Relaxed point defects in ZrRhSi2 (Pnma)

Each is one defect in a periodic cell, named by the atoms that it adds and removes. Nearby atoms may have rearranged, and its site needn't be the most stable one. Unless it was free, the lattice is the bulk crystal's, which may come from another functional.

One Rh vacancy (Rh15Si32Zr16), relaxed in r2SCAN:
63
Lattice="-6.332 -8.1009 0 6.332 -8.1009 0 6.332 0 9.5146" pbc="T T T"
Si 1.481 -11.139 0.24
Si 1.481 -3.038 0.24
Si -4.841 -7.088 0.257
Si 1.455 -7.088 0.254
Rh 2.622 -13.168 0.942
Rh -3.71 -9.11 0.942
Rh 2.623 -9.117 0.96
Rh 2.623 -5.059 0.96
Si 0.282 -13.162 1.485
Si 0.295 -9.118 1.513
Si 0.295 -5.058 1.513
Si 0.282 -1.015 1.485
Zr 4.698 -7.088 1.747
Zr 4.708 -11.16 1.761
Zr -1.624 -11.118 1.761
Zr -1.621 -7.088 1.769
Zr 1.527 -15.189 3.036
Zr 1.545 -11.175 3.02
Zr 1.559 -7.088 3.013
Zr 1.545 -3.001 3.02
Si 3.445 -13.154 3.271
Si -2.887 -9.124 3.271
Si 3.449 -9.126 3.251
Si 3.449 -5.051 3.251
Rh -0.54 -9.101 3.821
Rh 5.769 -9.137 3.77
Rh -0.54 -5.075 3.821
Rh 5.769 -5.039 3.77
Si 4.657 -11.151 4.545
Si -1.709 -7.088 4.528
Si 4.769 -7.088 4.513
Si 4.657 -3.026 4.545
Si 1.52 -13.299 5.023
Si 1.686 -9.127 4.991
Si 7.852 -8.978 5.023
Si 1.686 -5.05 4.991
Rh 0.565 -11.154 5.732
Rh 6.897 -11.123 5.732
Rh 0.555 -7.088 5.694
Si 8.997 -7.088 6.087
Si 2.897 -7.088 6.236
Si 2.926 -11.146 6.259
Si 2.926 -3.03 6.259
Zr 4.886 -9.031 6.537
Zr 4.886 -5.145 6.537
Zr 4.812 -13.206 6.551
Zr 4.812 -0.97 6.551
Zr 1.648 -9.107 7.734
Zr 8.023 -9.094 7.739
Zr 1.648 -5.07 7.734
Zr 8.023 -5.083 7.739
Si 6.116 -7.088 7.901
Si 6.058 -15.189 8.031
Si 6.062 -11.137 8.038
Si 6.062 -3.039 8.038
Rh 3.719 -11.119 8.587
Rh 3.72 -7.088 8.593
Rh 10.053 -7.088 8.603
Rh 3.719 -3.058 8.587
Si 4.841 -13.15 9.289
Si 4.863 -9.104 9.283
Si 11.173 -9.127 9.289
Si 4.863 -5.072 9.283
